Relaxed structures: amorphous Si69N31 at 2.279 g/cm³

A learned potential made each cell by melting and quenching, and DFT then relaxed it at 0 K.

A cell of the glass, at a fixed density (N30Si67), relaxed in r2SCAN+rVV10:
97
Lattice="11.8813 0 0 0 11.8813 0 0 0 11.8813" pbc="T T T"
Si 7.053 7.443 0.322
N 10.675 7.122 0.747
N 10.919 0.063 0.837
Si 4.687 7.798 0.752
N 0.612 9.465 0.848
N 9.241 9.509 0.804
Si 0.448 7.696 0.869
N 8.009 0.168 1.013
N 1.925 0.132 1.131
N 0.353 2.511 1.123
N 6.444 2.541 1.284
N 9.396 2.573 1.315
N 3.012 3.075 1.344
Si 9.355 11.065 1.44
Si 0.582 10.983 1.633
Si 7.905 1.73 1.735
Si 10.838 1.725 1.713
Si 1.849 1.812 1.719
Si 9.591 4.292 1.738
Si 9.555 8.046 1.706
N 8.042 7.169 1.82
N 1.099 7.046 2.377
Si 6.033 3.824 2.485
Si 7.779 5.549 2.607
Si 3.639 4.048 2.685
Si 2.71 6.535 2.914
N 10.546 8.404 3.106
N 9.44 10.939 3.17
N 0.299 10.904 3.34
N 10.798 1.394 3.442
N 7.968 1.501 3.435
N 1.707 1.572 3.403
Si 11.641 7.107 3.575
Si 10.825 4.889 3.713
Si 10.735 9.965 3.83
Si 9.298 0.589 3.993
Si 0.399 0.665 4.085
Si 7.275 2.822 4.343
Si 2.554 2.737 4.42
Si 8.642 4.762 4.68
Si 0.928 4.349 5.03
N 0.435 7.594 5.136
Si 3.859 10.647 5.209
Si 1.919 6.611 5.314
N 10.677 9.797 5.577
N 9.132 0.267 5.684
Si 3.611 1.187 5.92
N 6.838 2.044 5.867
Si 11.17 8.265 6.311
Si 0.301 0.801 6.521
Si 5.69 10.019 6.558
Si 10.32 11.205 6.564
Si 8.241 1.392 6.689
Si 11.726 3.273 6.805
Si 5.442 2.072 6.945
Si 7.985 5.069 6.869
Si 9.794 6.489 7.24
Si 9.441 3.239 7.264
Si 2.921 7.391 7.377
Si 3.386 9.803 7.519
Si 2.291 0.149 7.605
Si 6.033 0.001 8.037
N 11.754 8.607 7.973
N 7.711 0.545 8.143
N 9.811 10.682 8.145
Si 11.636 5.202 8.253
Si 6.286 8.193 8.288
Si 5.445 3.896 8.524
Si 0.9 7.234 8.541
Si 4.665 6.302 8.688
Si 8.577 7.424 8.97
Si 10.754 9.554 9.066
Si 8.814 11.668 9.2
Si 5.099 10.047 9.274
Si 9.469 2.714 9.567
Si 2.37 0.979 9.849
N 9.535 8.604 9.912
N 9.856 0.979 9.977
Si 7.305 3.641 10.042
Si 4.118 2.632 10.136
N 11.678 10.553 10.202
Si 11.008 4.335 10.309
N 0.737 1.426 10.483
N 7.975 10.799 10.477
Si 11.285 0.314 10.736
Si 7.913 5.87 10.677
Si 1.597 7.487 10.721
Si 3.642 6.338 10.988
Si 8.472 9.24 11.138
Si 1.181 9.778 11.061
Si 0.671 2.997 11.33
Si 6.083 2.156 11.444
Si 2.88 3.904 11.619
Si 2.811 11.348 11.589
Si 6.885 11.69 11.587
Si 4.857 10.153 11.678
Si 9.995 5.698 11.837

A cell of the glass, at a fixed density (N32Si71), relaxed in r2SCAN+rVV10:
103
Lattice="12.118 0 0 0 12.118 0 0 0 12.118" pbc="T T T"
Si 3.147 0.747 0.23
Si 10.16 5.503 0.176
Si 9.698 10.442 0.281
Si 6.571 3.127 0.383
Si 8.089 6.617 0.371
Si 4.432 6.328 0.491
Si 11.337 12.084 0.56
Si 2.07 7.367 0.732
Si 8.806 3.622 1.168
Si 6.234 10.353 1.247
Si 2.932 10.818 1.275
Si 2.857 2.866 1.592
Si 4.796 4.276 1.634
Si 0.006 6.132 1.599
Si 10.058 1.713 1.802
Si 5.562 8.04 1.758
Si 0.801 11.202 2.147
Si 0.902 3.992 2.175
Si 8.456 10.426 2.256
Si 7.548 6.986 2.673
Si 4.669 11.098 2.889
Si 2.387 7.882 3.023
Si 7.872 4.711 3.153
Si 8.65 0.526 3.296
Si 11.669 2.506 3.303
Si 11.231 7.444 3.534
Si 9.125 8.536 3.481
Si 0.628 9.274 3.558
Si 6.282 0.551 3.715
Si 4.403 8.858 3.686
Si 0.923 0.665 3.854
Si 2.759 2.179 3.922
Si 5.461 4.484 3.879
Si 5.071 2.324 4.722
Si 1.897 6.689 5.028
Si 6.639 7.628 4.971
Si 9.038 4.297 5.142
N 1.085 9.796 5.19
N 4.992 8.239 5.256
Si 11.273 3.423 5.443
Si 11.768 5.999 5.446
Si 8.153 9.312 5.505
Si 9.028 1.421 5.6
Si 4.05 11.881 5.59
Si 6.987 11.442 5.653
N 8.14 2.907 5.753
Si 1.709 3.157 5.828
Si 0.813 11.381 5.764
Si 3.763 5.541 5.86
N 10.623 1.832 6.293
Si 7.884 5.995 6.292
N 5.385 2.609 6.432
Si 1.538 8.571 6.373
N 5.44 11.336 6.537
N 8.056 0.363 6.576
N 3.028 4.11 6.6
N 2.386 11.801 6.726
Si 6.961 3.153 6.969
Si 4.513 8.23 6.973
N 11.644 11.333 6.967
N 6.932 4.89 7.235
N 4.554 6.461 7.199
N 2.996 9.111 7.262
Si 1.879 1.378 7.386
Si 8.721 7.934 7.386
Si 4.131 3.131 7.507
N 0.187 8.586 7.536
Si 11.117 0.797 7.592
Si 11.07 7.309 7.567
N 5.642 9.022 8.09
Si 2.734 10.624 8.119
N 3.303 1.822 8.229
Si 5.646 5.528 8.206
Si 11.987 10.137 8.246
Si 5.592 10.798 8.182
Si 8.008 0.686 8.27
N 0.51 1.214 8.476
N 7.264 2.29 8.49
N 9.753 0.553 8.709
N 4.981 3.997 8.729
N 4.105 11.304 8.921
Si 6.882 8.141 8.979
N 6.997 11.519 8.976
N 1.313 10.759 9.075
Si 3.823 0.825 9.535
N 6.262 6.542 9.483
N 10.775 10.081 9.452
Si 6.055 2.932 9.632
Si 0.978 0.218 9.914
Si 10.243 11.661 10.015
Si 10.29 6.806 10.102
N 5.215 1.528 10.241
N 7.401 9.134 10.318
Si 7.354 10.874 10.562
N 2.477 0.74 10.656
N 11.675 0.152 10.92
N 6.481 3.979 10.935
Si 11.132 8.996 10.906
Si 6.262 5.752 11.091
Si 8.706 8.304 11.141
N 8.926 11.386 11.072
Si 5.525 0.912 11.878
N 6.262 11.368 11.853

A cell of the glass, at a fixed density (N30Si67), relaxed in r2SCAN+rVV10:
97
Lattice="11.8813 0 0 0 11.8813 0 0 0 11.8813" pbc="T T T"
Si 7.866 3.099 0.135
Si 10.816 5.493 0.14
Si 9.975 10.569 0.101
Si 1.987 8.599 0.214
N 2.955 11.669 0.202
Si 4.179 1.088 0.259
Si 3.736 4.967 0.262
Si 9.984 7.65 0.258
Si 6.269 8.554 0.258
N 5.212 9.994 0.29
Si 3.537 10.168 0.818
Si 11.705 9.18 0.957
Si 7.375 1.02 1.461
Si 9.321 4.388 1.526
Si 2.748 6.794 1.462
Si 0.471 1.266 1.707
N 10.549 1.321 1.734
Si 0.53 5.81 1.933
Si 9.482 11.749 2.106
Si 3.208 3.871 2.341
Si 9.08 7.337 2.389
Si 3.939 1.731 2.54
N 8.752 5.605 2.63
Si 6.728 7.992 2.594
N 3.37 10.295 2.554
N 11.786 9.181 2.72
Si 0.932 3.575 2.772
N 0.902 11.836 2.808
N 3.704 7.417 2.867
Si 9.995 2.692 2.953
Si 2.632 11.777 3.117
N 6.295 6.462 3.306
Si 11.217 7.629 3.261
Si 4.032 9.036 3.503
Si 7.663 2.301 3.562
N 4.187 4.657 3.603
N 5.81 9.166 3.559
Si 11.794 10.632 3.668
N 10.05 11.159 3.718
Si 4.657 6.292 3.819
Si 7.598 5.47 3.885
N 6.911 3.856 3.956
N 4.709 1.987 4.146
Si 5.239 3.585 4.472
Si 11.656 2.825 4.765
N 2.964 11.821 4.817
Si 6.496 10.054 4.906
N 11.246 7.617 4.979
Si 8.789 10.94 5
N 3.466 9.117 5.149
N 5.897 11.678 5.13
N 0.716 10.18 5.193
Si 4.424 0.698 5.297
Si 7.317 0.844 5.349
N 8.384 6.167 5.366
N 4.687 6.617 5.547
Si 2.43 10.448 5.666
Si 10.057 6.649 5.899
Si 0.005 8.833 6.096
N 5.198 3.845 6.193
Si 4.519 8.218 6.227
N 5.992 9.15 6.339
Si 11.148 4.627 6.52
Si 5.352 5.505 6.757
N 7.114 1.683 6.93
N 4.279 1.264 6.957
Si 7.682 6.015 7.013
Si 5.544 2.488 7.262
N 1.203 8.391 7.275
Si 8.907 10.643 7.329
N 2.881 10.668 7.355
Si 10.03 8.487 7.585
Si 6.779 9.655 7.829
N 3.911 7.999 7.864
Si 9.285 4.614 8.003
Si 2.578 9.097 8.103
Si 3.684 0.14 8.203
Si 7.839 0.856 8.355
Si 0.52 5.277 8.67
Si 4.354 6.471 8.71
Si 0.173 7.833 8.656
Si 7.779 7.829 8.895
Si 5.938 11.473 9.227
Si 5.136 3.33 9.404
N 2.608 0.817 9.493
Si 2.844 4.718 9.815
Si 10.62 4.408 9.928
Si 1.432 9.415 10.063
Si 9.277 2.367 10.171
Si 3.284 2.288 10.256
Si 6.101 6.817 10.369
Si 1.738 11.831 10.844
Si 8.404 8.975 11.041
Si 6.001 4.549 11.213
Si 10.604 0.937 11.642
Si 5.975 11.54 11.664
N 0.497 0.868 11.795

A cell of the glass, at a fixed density (N32Si71), relaxed in r2SCAN+rVV10:
103
Lattice="12.118 0 0 0 12.118 0 0 0 12.118" pbc="T T T"
Si 1.219 1.142 0.022
Si 9.428 6.704 0.091
N 12.047 2.293 0.391
N 10.684 9.796 0.489
N 0.585 11.724 0.614
Si 3.17 1.987 0.899
Si 5.839 9.003 0.954
Si 3.477 8.056 1.257
N 6.088 5.502 1.368
Si 4.582 0.229 1.535
Si 8.805 2.668 1.486
Si 4.327 5.135 1.576
Si 6.599 1.631 1.898
Si 7.895 9.71 1.881
Si 11.67 2.341 2.108
N 10.073 1.691 2.152
N 3.517 6.543 2.206
Si 10.792 9.525 2.25
N 8.697 4.179 2.422
Si 9.168 7.034 2.409
Si 0.554 11.689 2.351
Si 7.355 5.416 2.626
N 9.253 8.786 2.684
Si 3.434 3.279 2.83
Si 1.727 9.025 2.777
N 0.611 1.192 2.923
N 0.011 8.499 2.885
N 11.119 11.112 2.867
N 1.875 10.743 3
Si 7.718 11.879 2.956
N 11.59 3.775 3.091
Si 9.949 0.277 3.18
N 10.416 6.263 3.353
Si 10.063 4.551 3.475
Si 3.414 11.41 3.583
Si 5.476 2.703 3.786
N 1.109 5.971 3.827
Si 2.77 6.557 3.823
Si 11.837 7.055 3.929
N 2.086 3.25 3.995
N 2.52 8.256 4.102
Si 0.763 4.314 4.164
Si 1.523 1.596 4.343
N 2.984 0.716 4.464
Si 6.257 4.775 4.691
N 9.983 0.836 4.831
N 4.24 10.381 4.809
Si 8.21 0.947 5.109
N 9.624 4.213 5.112
Si 4.389 1.337 5.397
Si 3.383 8.958 5.425
Si 8.072 3.503 5.659
Si 4.308 6.198 5.715
N 0.573 1.505 5.818
N 0.309 4.123 5.838
Si 5.142 11.318 6.111
Si 10.988 1.117 6.21
Si 10.785 4.083 6.394
Si 7.469 11.523 6.726
Si 1.17 2.881 6.809
Si 11.316 6.95 6.903
N 10.333 2.53 7.136
Si 3.642 2.647 7.245
Si 2.113 9.649 7.442
N 10.752 5.326 7.617
Si 10.757 11.374 7.673
Si 10.007 9.054 7.811
Si 8.692 2.849 7.921
Si 4.095 4.957 7.972
Si 4.008 10.837 8.149
Si 1.103 7.66 8.226
Si 7.617 0.817 8.674
Si 0.597 11.106 8.851
Si 3.831 0.943 8.986
Si 0.777 2.91 9.149
N 8.873 3.998 9.296
Si 10.499 4.726 9.279
Si 11.539 8.656 9.591
Si 9.497 11.879 9.618
Si 8.586 9.599 9.727
Si 1.655 0.867 9.838
Si 2.512 4.451 9.761
N 11.348 3.242 9.918
Si 5.221 6.29 9.858
Si 6.42 8.441 10.136
Si 1.475 6.485 10.241
Si 4.425 9.691 10.152
Si 5.864 0.85 10.293
N 0.002 10.177 10.277
Si 11.232 6.568 10.707
Si 8.24 3.95 10.941
N 10.556 0.373 10.965
Si 3.404 7.648 10.957
Si 10.783 2.198 11.292
Si 6.142 2.834 11.5
N 8.171 5.601 11.573
Si 3.983 3.793 11.673
Si 11.497 11.05 11.672
Si 5.315 11.062 11.83
N 9.322 2.953 11.928
Si 6.535 6.126 11.875
N 6.459 7.879 11.852
Si 9.154 9.1 11.964

A cell of the glass, at a fixed density (N30Si67), relaxed in r2SCAN+rVV10:
97
Lattice="11.8813 0 0 0 11.8813 0 0 0 11.8813" pbc="T T T"
N 11.654 10.883 0.091
Si 0.778 2.129 0.356
Si 2.921 10.509 0.403
N 9.881 3.785 0.604
Si 8.37 7.891 0.626
Si 8.404 4.753 0.668
Si 3.242 4.928 0.829
Si 4.797 7.553 0.883
Si 10.92 9.594 0.933
Si 3.021 2.483 1.049
Si 0.982 11.74 1.018
N 4.806 5.748 1.065
N 8.846 6.348 1.291
Si 0.914 8.12 1.639
N 0.158 2.68 1.914
N 7.321 4.163 1.953
N 7.794 8.806 2.019
Si 3.123 8.856 2.023
Si 10.746 3.71 2.116
N 2.319 5.07 2.337
Si 5.83 5.109 2.32
N 10.198 10.316 2.36
Si 6.272 8.151 2.565
N 0.624 0.072 2.734
N 11.121 5.357 2.671
Si 0.902 6.017 2.798
N 2.625 2.342 2.881
Si 9.615 6.278 2.894
Si 8.979 9.373 3.125
Si 0.93 1.791 3.191
N 6.325 6.55 3.184
N 9.741 3.008 3.354
N 4.839 4.11 3.382
Si 8.218 3.806 3.463
Si 3.095 3.927 3.463
N 9.876 7.876 3.514
Si 11.228 11.114 3.539
N 5.8 9.157 3.922
N 8.595 5.435 4.073
Si 4.125 9.392 4.088
Si 11.295 8.119 4.441
N 10.32 0.386 4.475
N 7.173 2.981 4.525
N 8.295 10.214 4.506
Si 10.739 2.111 4.556
Si 7.168 6.288 4.651
N 11.591 9.785 4.677
Si 5.684 3.789 4.869
N 2.598 4.362 5.108
Si 1.67 5.907 5.073
Si 6.939 9.349 5.248
Si 8.926 11.659 5.358
N 6.05 5.338 5.589
N 7.417 7.706 5.617
Si 7.847 1.977 5.827
Si 1.859 11.697 5.965
N 4.834 2.942 6.083
Si 3.1 7.595 6.153
Si 3.479 9.995 6.151
Si 11.628 6.579 6.297
Si 0.123 10.18 6.388
Si 3.358 3.725 6.576
Si 9.814 3.074 6.739
Si 5.05 6.138 6.798
Si 9.629 5.563 7.135
Si 6.018 2.209 7.231
Si 5.632 10.145 7.196
Si 7.798 7.209 7.271
Si 0.986 8.215 7.434
Si 9.864 10.734 7.351
N 2.45 2.701 7.613
N 3.908 5.054 7.581
Si 2.678 0.93 7.797
N 6.259 6.638 7.943
Si 4.975 0.369 8.007
Si 8.635 9.087 8.544
Si 9.678 2.24 9.068
Si 2.05 3.209 9.253
Si 3.838 5.038 9.35
Si 7.276 2.554 9.361
Si 9.95 11.872 9.357
Si 10.048 5.811 9.462
Si 6.605 9.936 9.49
Si 6.061 6.131 9.625
Si 0.442 8.947 9.611
Si 1.999 0.848 10.042
Si 0.336 4.849 9.975
Si 5.99 0.441 10.115
Si 10.153 8.177 10.138
Si 0.079 11.199 10.241
Si 7.833 4.735 10.278
Si 2.272 6.053 10.822
Si 6.359 8.028 11.016
Si 10.863 3.253 11.085
Si 1.902 8.354 11.32
Si 3.947 0.625 11.485
N 9.801 8.664 11.837

A cell of the glass, at a fixed density (N32Si71), relaxed in r2SCAN+rVV10:
103
Lattice="12.118 0 0 0 12.118 0 0 0 12.118" pbc="T T T"
N 6.702 1.319 0.035
Si 3.903 3.251 0.038
Si 1.667 3.955 0.278
N 10.213 4.349 0.407
N 9.44 0.735 0.483
N 7.168 4.004 0.51
Si 4.6 8.625 0.462
Si 7.799 0.095 0.598
Si 9.972 9.652 0.747
Si 12.007 10.829 0.802
Si 8.609 4.906 0.919
N 3.936 11.908 1.038
N 0.508 2.896 1.082
Si 6.463 2.628 1.225
Si 1.143 1.318 1.285
Si 1.992 5.886 1.408
Si 0.22 7.447 1.44
N 11.906 0.33 1.49
N 4.709 2.629 1.481
Si 11.177 3.577 1.693
Si 10.322 0.842 1.979
Si 3.783 10.359 1.96
Si 3.996 1.166 2.175
Si 1.321 9.539 2.192
N 7.534 11.804 2.321
N 9.325 9.429 2.407
N 10.924 7.162 2.536
N 2.291 1.224 2.587
N 10.153 2.459 2.578
N 7.276 2.407 2.722
N 8.89 4.84 2.662
N 11.709 4.674 2.896
Si 10.369 5.664 3.231
Si 8.694 10.835 3.221
Si 8.707 3.215 3.333
N 10.042 11.93 3.345
N 5.033 0.692 3.424
Si 6.739 0.902 3.358
Si 10.317 8.47 3.483
Si 1.177 5.041 3.565
Si 1.543 1.092 4.227
Si 4.666 11.2 4.215
Si 0.208 9.516 4.337
Si 11.472 11.863 4.421
N 9.344 7.767 4.769
N 8.048 10.258 4.763
N 7.266 0.708 4.955
Si 1.889 3.31 5.034
Si 0.981 7.019 5.032
N 8.482 3.208 5.149
Si 9.761 6.148 5.38
Si 6.749 11.252 5.419
Si 5.148 8.683 5.639
Si 8.346 8.834 5.688
Si 2.822 11.714 5.696
Si 8.317 1.619 5.936
N 6.833 8.026 6.06
Si 2.928 7.769 6.194
Si 10.303 0.399 6.389
Si 8.233 4.565 6.353
Si 1.654 9.787 6.412
Si 0.253 3.766 6.609
Si 11.675 6.255 6.84
N 9.317 9.058 7.199
N 6.677 11.101 7.152
Si 7.149 6.762 7.27
N 7.538 1.707 7.524
Si 5.438 9.898 7.655
Si 11.356 1.97 7.799
Si 10.17 10.523 7.774
Si 9.561 7.422 7.872
Si 2.626 6.592 8.11
Si 7.236 0.173 8.315
Si 1.13 0.628 8.395
Si 1.093 4.964 8.377
Si 0.37 10.454 8.377
Si 7.797 3.103 8.563
Si 5.944 8.046 9.105
Si 4.582 11.448 9.134
N 5.875 0.431 9.409
Si 9.858 2.779 9.552
Si 9.061 11.441 9.616
N 6.56 3.212 9.919
Si 3.748 7.49 9.871
Si 9.912 6.752 10.197
Si 0.674 3.809 10.347
Si 0.588 1.355 10.539
N 3.585 11.185 10.469
Si 5.889 1.695 10.619
Si 10.652 4.554 10.817
Si 0.624 9.789 10.758
Si 3.006 9.511 10.899
Si 10.23 0.923 10.988
N 4.212 1.86 11.062
Si 6.434 4.571 11.128
Si 6.666 8.546 11.319
Si 7.879 6.518 11.402
Si 8.193 10.297 11.463
Si 3.385 0.383 11.615
N 4.712 4.764 11.631
Si 11.27 8.1 11.591
N 1.756 0.904 11.835
Si 3.872 6.34 11.993
